Relaxed structures from a DFT study of MoF6 adsorbed on bare β-Ga2O3(010)

They can include metastable forms and reference structures, such as a clean host or a free molecule. Learned potentials proposed many of the starting structures, and made any amorphous part.

A slab (6 F, 48 Ga, 1 Mo and 72 O atoms), relaxed in r2SCAN+rVV10 with the first 40 atoms held:
127
Lattice="11.595 0 0 -2.9132 11.8541 0 0 0 29" pbc="T T F"
O 1.456 0.069 5.014
O 7.253 0.069 5.014
O 1.499 3.641 5.036
O 7.296 3.641 5.036
O 4.134 3.983 5
O 9.931 3.983 5
O -1.263 7.878 5.001
O 4.535 7.878 5.001
O 1.372 8.219 5.035
O 7.17 8.219 5.035
O 1.415 11.791 5.014
O 7.213 11.791 5.014
Ga 1.415 1.8 5.404
Ga 7.213 1.8 5.404
Ga -0.049 4.481 5.366
Ga 5.748 4.481 5.366
Ga 2.92 7.38 5.366
Ga 8.718 7.38 5.366
Ga 1.456 10.06 5.404
Ga 7.253 10.06 5.404
Ga 4.34 0.983 6.488
Ga 10.137 0.983 6.488
Ga 3.006 4.064 6.47
Ga 8.803 4.064 6.47
Ga -0.135 7.796 6.471
Ga 5.663 7.796 6.471
Ga -1.469 10.877 6.488
Ga 4.329 10.877 6.488
O 0.099 5.854 6.574
O 5.896 5.854 6.574
O 2.772 6.006 6.574
O 8.57 6.006 6.574
O 0.068 2.008 6.723
O 5.866 2.008 6.723
O 2.818 2.07 6.684
O 8.616 2.07 6.684
O 0.053 9.79 6.684
O 5.85 9.79 6.684
O 2.803 9.852 6.723
O 8.6 9.852 6.723
O -1.316 7.768 8.042
O 4.29 0.048 8.133
O 7.285 0.028 8.052
O 10.087 0.013 8.096
O 7.341 3.885 8.146
O 4.174 4.087 8.114
O 9.975 4.062 8.054
O 4.502 7.773 8.076
O 1.298 7.967 8.09
O 7.118 7.97 8.108
O -1.426 11.848 8.108
Ga 1.336 1.905 8.23
Ga 7.094 1.923 8.245
O 1.579 3.877 8.159
Ga 0.01 4.892 8.185
Ga 5.792 4.949 8.22
Ga 8.664 6.929 8.187
Ga 2.865 6.953 8.181
Ga 1.511 9.977 8.212
Ga 7.338 9.96 8.242
Ga -0.131 7.786 9.519
Ga 5.729 7.863 9.548
Ga 4.321 10.817 9.503
Ga 10.114 0.991 9.627
Ga 8.804 4.015 9.554
Ga 3.012 4.057 9.644
O 0.076 9.778 9.608
O 5.886 9.794 9.595
Ga -1.463 10.832 9.64
Ga 4.312 1.039 9.707
O 0.114 1.915 9.697
O 5.935 1.88 9.741
O 8.557 2.04 9.697
O 2.747 2.082 9.737
O 0.086 5.882 9.702
O 8.597 5.909 9.686
O 2.882 5.992 9.729
O 2.734 9.901 9.668
O 8.518 9.979 9.726
O 5.787 5.949 9.761
O -1.369 7.854 11.005
O 7.299 3.845 11.143
O 10.057 3.956 11.065
O 1.33 8.014 11.053
O 7.182 7.982 11.084
O 4.454 11.662 11.143
Ga 1.316 1.864 11.22
O 4.18 4.006 11.245
Ga 2.915 7.077 11.241
O 4.428 8.191 11.189
Ga 1.413 9.929 11.176
O -1.398 11.806 11.208
O 1.283 11.808 11.184
O 10.069 0.055 11.257
Ga 7.147 1.842 11.293
O 1.59 3.892 11.276
Ga 0.003 4.946 11.332
Ga 5.785 4.916 11.348
Ga 8.704 6.878 11.285
Ga 7.519 9.973 11.396
Ga 4.41 10.061 12.116
Ga 8.724 4.123 12.407
Ga -0.089 7.756 12.382
Ga 10.208 1.444 12.458
Ga 2.912 4.491 12.544
Ga 5.89 7.7 12.459
Ga 5.191 0.21 12.735
O 6.02 1.749 12.716
O 0.218 2.048 12.692
O 0.073 9.582 12.671
O 2.716 10.217 12.697
Ga -1.398 10.689 12.708
O 8.672 2.295 12.778
O 8.643 5.86 12.774
O 0.012 6.024 12.78
O 5.776 5.984 12.805
O 2.897 6.242 12.798
O 5.971 9.523 12.834
O 8.674 9.803 12.771
O 2.862 1.765 12.925
F 2.722 3.82 14.235
F -1.293 11.847 14.171
F 4.151 0.136 14.271
Mo 2.789 1.688 14.65
F 1.194 2.3 15.25
F 4.326 2.421 15.275
F 2.798 0.64 16.189

A slab (6 F, 48 Ga, 1 Mo and 72 O atoms), relaxed in r2SCAN+rVV10 with the first 40 atoms held:
127
Lattice="11.595 0 0 -2.9132 11.8541 0 0 0 29" pbc="T T F"
O 1.456 0.069 5.014
O 7.253 0.069 5.014
O 1.499 3.641 5.036
O 7.296 3.641 5.036
O 4.134 3.983 5
O 9.931 3.983 5
O -1.263 7.878 5.001
O 4.535 7.878 5.001
O 1.372 8.219 5.035
O 7.17 8.219 5.035
O 1.415 11.791 5.014
O 7.213 11.791 5.014
Ga 1.415 1.8 5.404
Ga 7.213 1.8 5.404
Ga -0.049 4.481 5.366
Ga 5.748 4.481 5.366
Ga 2.92 7.38 5.366
Ga 8.718 7.38 5.366
Ga 1.456 10.06 5.404
Ga 7.253 10.06 5.404
Ga 4.34 0.983 6.488
Ga 10.137 0.983 6.488
Ga 3.006 4.064 6.47
Ga 8.803 4.064 6.47
Ga -0.135 7.796 6.471
Ga 5.663 7.796 6.471
Ga -1.469 10.877 6.488
Ga 4.329 10.877 6.488
O 0.099 5.854 6.574
O 5.896 5.854 6.574
O 2.772 6.006 6.574
O 8.57 6.006 6.574
O 0.068 2.008 6.723
O 5.866 2.008 6.723
O 2.818 2.07 6.684
O 8.616 2.07 6.684
O 0.053 9.79 6.684
O 5.85 9.79 6.684
O 2.803 9.852 6.723
O 8.6 9.852 6.723
O 9.985 4.087 8.039
O -1.31 7.797 8.046
O 10.093 0.012 8.11
O 1.558 3.893 8.101
O 7.364 3.882 8.097
O 4.173 4.085 8.078
O 4.483 7.779 8.095
O 1.325 7.979 8.135
O -1.43 11.831 8.124
O 1.383 11.844 8.058
O 4.384 11.811 8.134
Ga 1.331 1.89 8.238
Ga 7.147 1.876 8.218
Ga 0.007 4.927 8.189
Ga 5.807 4.909 8.185
Ga 2.862 6.913 8.214
Ga 8.662 6.967 8.178
O 7.089 7.987 8.159
Ga 7.338 9.96 8.205
Ga 1.566 9.948 8.255
Ga 4.324 1.042 9.523
Ga 2.943 4.01 9.549
Ga 8.799 4.056 9.514
Ga -0.129 7.856 9.543
Ga 10.135 1.039 9.634
O 2.764 2.071 9.606
O 8.589 2.075 9.622
Ga 5.635 7.806 9.602
O 0.136 1.913 9.71
O 5.931 1.924 9.68
O 5.805 5.885 9.729
O 0.077 5.955 9.681
O 8.565 5.958 9.677
O 0.115 9.817 9.675
O 5.914 9.782 9.71
O 8.563 9.953 9.689
Ga 4.338 10.845 9.725
Ga -1.422 10.87 9.694
O 2.905 5.929 9.759
O 2.729 9.993 9.754
O 10.022 4.042 11.006
O -1.396 7.899 11.029
O 4.148 0.181 11.149
O 7.319 3.833 11.065
O 1.505 3.912 11.066
O 1.394 8.028 11.14
Ga 7.333 10.006 11.103
O 7.424 0.036 11.216
O 10.095 0.059 11.228
Ga 7.216 1.909 11.201
O 4.248 3.682 11.175
Ga 5.746 4.791 11.244
O 4.525 7.861 11.232
Ga -0.028 4.994 11.293
Ga 8.705 6.874 11.295
O 7.177 8.021 11.292
Ga 1.543 10.04 11.344
O -1.469 11.841 11.291
Ga 1.182 1.925 11.361
Ga 2.898 6.958 11.351
Ga 4.263 1.724 12.188
Ga 8.739 4.12 12.38
Ga 2.811 4.166 12.444
Ga -0.069 7.78 12.374
Ga 5.821 7.396 12.502
Ga 10.093 1.282 12.655
O 5.963 1.607 12.713
O -0.017 2.209 12.691
O 8.589 2.3 12.693
O -0.007 9.598 12.672
O 2.697 10.138 12.743
O 2.703 2.348 12.816
O 5.759 5.658 12.793
O 2.892 5.884 12.802
O 8.617 5.851 12.774
O -0.005 6.042 12.761
O 5.998 9.899 12.829
O 8.476 10.019 12.789
Ga -1.347 10.802 12.822
Ga 3.648 11.61 12.885
Mo 7.136 9.958 14.138
F 10.288 0.043 14.171
F 6.434 8.027 14.188
F 4.787 11.789 14.22
F -1.361 11.682 14.324
F 8.467 9.044 15.045
F 6.325 10.247 15.739

A slab (48 Ga and 72 O atoms), relaxed in r2SCAN+rVV10 with the first 40 atoms held:
120
Lattice="11.595 0 0 -2.9132 11.8541 0 0 0 25" pbc="T T F"
O 1.456 0.069 5.014
O 7.253 0.069 5.014
O 1.499 3.641 5.036
O 7.296 3.641 5.036
O 4.134 3.983 5
O 9.931 3.983 5
O -1.263 7.878 5.001
O 4.535 7.878 5.001
O 1.372 8.219 5.035
O 7.17 8.219 5.035
O 1.415 11.791 5.014
O 7.213 11.791 5.014
Ga 1.415 1.8 5.404
Ga 7.213 1.8 5.404
Ga -0.049 4.481 5.366
Ga 5.748 4.481 5.366
Ga 2.92 7.38 5.366
Ga 8.718 7.38 5.366
Ga 1.456 10.06 5.404
Ga 7.253 10.06 5.404
Ga 4.34 0.983 6.488
Ga 10.137 0.983 6.488
Ga 3.006 4.064 6.47
Ga 8.803 4.064 6.47
Ga -0.135 7.796 6.471
Ga 5.663 7.796 6.471
Ga -1.469 10.877 6.488
Ga 4.329 10.877 6.488
O 0.099 5.854 6.574
O 5.896 5.854 6.574
O 2.772 6.006 6.574
O 8.57 6.006 6.574
O 0.068 2.008 6.723
O 5.866 2.008 6.723
O 2.818 2.07 6.684
O 8.616 2.07 6.684
O 0.053 9.79 6.684
O 5.85 9.79 6.684
O 2.803 9.852 6.723
O 8.6 9.852 6.723
O 4.211 4.059 8.032
O 4.29 0.027 8.096
O 10.081 0.005 8.083
O 1.585 3.892 8.101
O 7.356 3.861 8.117
O 9.974 4.063 8.076
O -1.305 7.766 8.059
O 4.486 7.798 8.052
O 1.309 7.982 8.11
O -1.45 11.84 8.122
O 4.393 11.848 8.103
Ga 1.347 1.896 8.214
Ga 7.129 1.89 8.24
Ga 0.01 4.902 8.196
Ga 5.818 4.913 8.174
Ga 8.681 6.921 8.208
Ga 2.856 6.96 8.181
O 7.123 7.979 8.155
Ga 7.352 9.951 8.241
Ga 1.54 9.961 8.28
Ga 8.755 4 9.541
Ga 3.035 4.073 9.502
Ga 5.647 7.822 9.548
Ga 4.338 1.017 9.616
Ga 10.181 1.036 9.56
O 2.795 2.118 9.649
Ga -0.115 7.83 9.573
O 0.09 9.806 9.617
Ga 4.316 10.858 9.636
O 5.966 1.862 9.745
O 0.135 2.024 9.687
O 8.606 2.072 9.687
O -0.007 5.886 9.716
O 2.814 5.94 9.686
O 5.839 5.918 9.678
O 8.638 5.877 9.72
O 5.894 9.815 9.712
Ga -1.442 10.805 9.674
O 2.698 10.042 9.788
O 8.477 10.05 9.761
O 4.236 3.95 11.042
O -1.435 7.91 10.986
O 4.388 7.879 11.045
O 1.307 7.987 11.049
O 1.573 0.108 11.122
O 7.297 3.874 11.09
O 7.112 7.929 11.116
O 4.238 0.126 11.234
Ga 1.458 2.005 11.188
O 1.468 3.925 11.197
O 4.529 11.814 11.25
O 10.172 0.31 11.278
O 10.11 3.816 11.311
Ga 5.759 4.955 11.268
Ga 2.803 6.948 11.289
Ga 8.682 6.917 11.292
Ga 7.261 9.854 11.29
Ga 7.084 1.868 11.364
Ga -0.026 5.065 11.38
Ga 1.406 10.017 11.472
Ga 10.161 2.013 12.156
Ga 2.942 4.196 12.402
Ga 5.675 7.668 12.402
Ga -0.165 7.919 12.421
Ga -2.609 11.667 12.397
Ga 4.344 1.438 12.482
Ga 8.541 4.219 12.492
Ga 4.288 10.443 12.459
O 5.79 9.501 12.745
O 0.006 9.672 12.667
O 8.399 10.065 12.717
O 0.239 1.662 12.78
O 5.95 2.001 12.811
O 2.827 2.357 12.76
O 2.862 5.918 12.78
O 5.776 5.935 12.783
O 8.618 5.938 12.807
O -0.085 6.153 12.794
O 2.687 9.956 12.834
O 8.559 2.405 12.88
